Relaxed structures: P-6m2 NbN(10-12) on P4/nmm TaMoN(001)

1 cell of NbN(10-12) on 2 of TaMoN(001), with [1-210] along [100]; the film is strained by +4.9% and +4.2% in the plane and −2.0% along its normal. The learned potential PET-MAD placed the film on the substrate, for up to three pairs of terminations. DFT then relaxed up to 6 Å on each side of the interface, with the rest of the substrate held and the rest of the film rigid, and the same atoms of each slab alone.

The interface (8 Mo, 18 N, 10 Nb and 8 Ta atoms), relaxed in r2SCAN+rVV10:
44
Lattice="3.0719 0 0 0 6.1437 0 0 0 40.32" pbc="T T F"
N 3.069 1.529 6.589
N 3.069 4.601 6.589
Ta 1.534 3.066 6.952
Ta 1.534 6.137 6.952
Mo 3.067 1.532 8.783
Mo 3.067 4.604 8.783
Mo 1.53 3.068 10.269
Mo 1.53 6.14 10.269
Ta 0 1.536 12.105
Ta 0 4.608 12.105
N 1.536 0 12.443
N 1.536 3.072 12.443
N 0 1.536 14.359
N 0 4.608 14.359
Ta 1.536 0 14.698
Ta 1.536 3.072 14.698
Mo 3.071 1.54 16.549
Mo 0 4.606 16.543
Mo 1.535 6.14 18.013
Mo 1.535 3.061 18.058
Ta 3.069 1.41 20.007
Ta 3.069 4.646 20.011
N 1.533 3.032 20.11
N 1.533 6.107 20.157
Nb 1.53 3.047 22.177
N 3.063 1.467 22.849
Nb 3.062 5.308 23.254
N 1.526 3.797 24.148
Nb 1.526 1.465 24.474
N 3.062 6.099 25.316
Nb 3.062 3.824 25.73
N 1.525 2.296 26.534
Nb 1.525 0 26.952
N 3.062 4.618 27.773
Nb 3.061 2.319 28.176
N 1.525 0.831 28.961
Nb 1.524 4.631 29.42
N 3.061 3.128 30.261
Nb 3.06 0.849 30.601
N 1.526 5.526 31.336
Nb 1.527 3.065 31.992
N 3.057 1.604 32.573
Nb 3.057 5.526 33.031
N 1.523 4.517 33.71

The strained slab of P-6m2 NbN(10-12) alone (10 N and 10 Nb atoms), relaxed in r2SCAN+rVV10:
20
Lattice="3.0719 0 0 0 6.1437 0 0 0 25.6" pbc="T T F"
Nb 1.509 2.985 7.032
N 3.047 1.487 7.819
Nb 3.047 5.285 8.089
N 1.51 3.729 8.95
Nb 1.511 1.447 9.349
N 3.047 6.044 10.169
Nb 3.047 3.794 10.574
N 1.51 2.265 11.395
Nb 1.511 6.096 11.802
N 3.047 4.578 12.623
Nb 3.046 2.279 13.027
N 1.511 0.792 13.811
Nb 1.51 4.591 14.271
N 3.046 3.088 15.111
Nb 3.045 0.81 15.451
N 1.511 5.487 16.186
Nb 1.513 3.026 16.842
N 3.042 1.565 17.423
Nb 3.043 5.487 17.881
N 1.508 4.478 18.56

The interface (8 Mo, 18 N, 10 Nb and 8 Ta atoms), relaxed in r2SCAN+rVV10:
44
Lattice="3.0719 0 0 0 6.1437 0 0 0 40.32" pbc="T T F"
N 3.069 1.529 6.826
N 3.069 4.601 6.826
Ta 1.534 3.066 7.189
Ta 1.534 6.137 7.189
Mo 3.067 1.532 9.02
Mo 3.067 4.604 9.02
Mo 1.53 3.068 10.506
Mo 1.53 6.14 10.506
Ta 0 1.536 12.341
Ta 0 4.608 12.341
N 1.536 0 12.68
N 1.536 3.072 12.68
N 0 1.536 14.596
N 0 4.608 14.596
Ta 1.536 0 14.934
Ta 1.536 3.072 14.934
Mo 0 1.563 16.785
Mo 0 4.592 16.78
Mo 1.536 6.134 18.175
Mo 1.536 3.087 18.352
Ta 3.071 1.442 20.073
Ta 3.071 4.678 20.237
N 1.535 0.021 20.317
N 1.535 2.99 20.685
N 3.071 4.858 22.311
Nb 0 2.84 22.586
N 1.535 1.392 23.47
Nb 1.535 5.142 23.729
N 3.071 3.629 24.627
Nb 3.071 1.363 24.987
N 1.535 5.958 25.823
Nb 1.535 3.692 26.222
N 3.071 2.164 27.044
Nb 3.071 6.005 27.441
N 1.536 4.493 28.265
Nb 1.535 2.201 28.663
N 3.071 0.692 29.461
Nb 3.07 4.503 29.921
N 1.534 3.022 30.733
Nb 1.535 0.703 31.103
N 3.069 5.334 31.924
Nb 3.071 2.969 32.427
N 1.535 1.54 33.071
Nb 1.539 5.688 33.507

The strained slab of P-6m2 NbN(10-12) alone (10 N and 10 Nb atoms), relaxed in r2SCAN+rVV10:
20
Lattice="3.0719 0 0 0 6.1437 0 0 0 25.6" pbc="T T F"
N 3.07 4.802 7.213
Nb 3.069 2.915 7.542
N 1.533 1.436 8.373
Nb 1.534 5.177 8.576
N 3.069 3.604 9.532
Nb 3.069 1.351 9.884
N 1.533 5.952 10.695
Nb 1.534 3.685 11.103
N 3.069 2.159 11.934
Nb 3.069 5.993 12.325
N 1.534 4.481 13.148
Nb 1.533 2.189 13.547
N 3.069 0.68 14.345
Nb 3.068 4.491 14.805
N 1.533 3.01 15.617
Nb 1.533 0.691 15.987
N 3.067 5.322 16.807
Nb 3.07 2.957 17.31
N 1.533 1.528 17.955
Nb 1.538 5.676 18.391
